Relaxed structures from a DFT study of the aqueous cleavage of the Ge-Ge bond of Ge(GeH3)F2-GeH3 (a cluster model of germanium) by F⁻; 3 further explicit waters

They can include metastable forms and fragments. Learned potentials proposed many of the starting structures.

The reactants' complex (3 F, 3 Ge, 12 H and 3 O atoms, charge -1, singlet), relaxed in B3LYP-D4 in a continuum of water:
21
pbc="F F F"
F 0.936 0.417 -1.943
Ge 1.64 -0.232 -0.398
F 3.266 0.584 -0.705
Ge 2.219 -2.589 -0.701
Ge 0.811 1.064 1.505
F -2.664 0.319 -0.381
O -0.682 -1.285 -0.329
O -3.092 1.535 1.869
O -1.443 1.94 -2.039
H 3.75 -2.735 -0.676
H 1.586 -3.395 0.445
H 1.655 -3.049 -2.055
H 0.098 0.114 2.479
H -0.163 2.13 0.98
H 2.013 1.734 2.194
H -0.77 -1.803 0.485
H -1.469 -0.654 -0.327
H -2.915 1.069 1.004
H -2.252 1.965 2.085
H -1.953 1.357 -1.417
H -0.569 1.513 -2.076

The products' complex (3 F, 3 Ge, 12 H and 3 O atoms, charge -1, singlet), relaxed in B3LYP-D4 in a continuum of water:
21
pbc="F F F"
F 2.487 1.631 -0.466
Ge 1.305 1.088 0.909
F 2.015 2.381 1.947
Ge 2.116 -1.202 1.076
Ge -0.315 -1.058 -2.39
F 0.052 0.784 2.33
O -2.208 -0.687 1.944
O -2.716 1.03 -0.244
O -0.083 1.763 -0.049
H 2.759 -1.356 2.465
H 0.911 -2.145 0.949
H 3.148 -1.484 -0.026
H -1.053 0.18 -2.929
H -0.327 -2.162 -3.465
H 1.138 -0.688 -2.056
H -1.022 -1.569 -1.126
H -1.368 -0.229 2.157
H -2.529 -0.184 1.164
H -2.793 0.546 -1.08
H 0.247 2.07 -0.909
H -1.765 1.295 -0.2

An intermediate (3 F, 3 Ge, 12 H and 3 O atoms, charge -1, singlet), relaxed in B3LYP-D4 in a continuum of water:
21
pbc="F F F"
F -0.385 -0.291 -1.487
Ge 0.984 -0.26 -0.261
F 0.445 -2.114 0.113
Ge 3.09 -0.946 -1.288
Ge 0.414 0.432 2.017
F 1.199 1.61 -0.828
O -1.149 2.932 -0.338
O -2.16 -2.118 0.948
O -2.729 0.446 -0.37
H 3.633 -2.207 -0.591
H 4.124 0.189 -1.179
H 2.833 -1.257 -2.775
H 0.748 -0.714 2.991
H 1.246 1.674 2.389
H -1.081 0.772 2.131
H -1.779 2.188 -0.293
H -1.223 -2.166 0.655
H -2.475 -1.269 0.583
H -3.484 0.439 -0.978
H -0.288 2.5 -0.529
H -1.961 0.159 -0.91

An intermediate (3 F, 3 Ge, 12 H and 3 O atoms, charge -1, singlet), relaxed in B3LYP-D4 in a continuum of water:
21
pbc="F F F"
F -0.791 -0.325 -1.933
Ge 0.176 0.78 -0.677
F -1.63 1.362 -0.301
Ge 2.182 -0.547 -1.333
Ge 0.832 2.082 1.344
F 0.328 2.119 -1.955
O -2.688 0.131 1.799
O -0.329 -0.958 0.83
O -1.068 -2.831 -1.078
H 2.045 -2.056 -1.017
H 3.455 -0.052 -0.597
H 2.474 -0.433 -2.851
H 0.859 3.607 1.063
H 2.254 1.692 1.824
H -0.121 1.865 2.544
H -2.538 0.66 2.597
H -2.426 0.719 1.051
H -0.568 -1.759 0.308
H -1.148 -0.713 1.321
H -0.986 -1.981 -1.57
H -0.312 -3.363 -1.371

An intermediate (3 F, 3 Ge, 12 H and 3 O atoms, charge -1, singlet), relaxed in B3LYP-D4 in a continuum of water:
21
pbc="F F F"
F 0.752 3.627 0.57
Ge -0.07 2.071 0.001
F -0.248 2.769 -1.632
Ge -1.743 1.934 1.781
Ge -0.575 -2.224 1.113
F 1.534 1.25 0.042
O 0.782 -0.584 -2.893
O 2.432 -1.262 -0.795
O -0.776 0.347 -0.938
H -2.912 1.091 1.264
H -1.027 1.266 2.96
H -2.151 3.377 2.103
H -1.381 -3.602 1.179
H 0.847 -2.932 0.849
H -0.358 -2.11 2.692
H 0.394 -1.351 -3.341
H 1.441 -0.958 -2.256
H 1.914 -1.898 -0.265
H 2.191 -0.395 -0.412
H -0.808 -0.444 -0.3
H -0.238 0.027 -1.723

A reactant or product on its own (3 F, 2 Ge and 3 H atoms, singlet), relaxed in B3LYP-D4 in a continuum of water:
8
pbc="F F F"
F 1.887 1.562 -0.056
Ge 0.202 1.03 0.08
F -0.548 2.131 -1.088
F -0.244 1.844 1.59
Ge -0.272 -1.377 -0.111
H 0.191 -1.728 -1.524
H 0.566 -1.997 1.006
H -1.783 -1.465 0.104
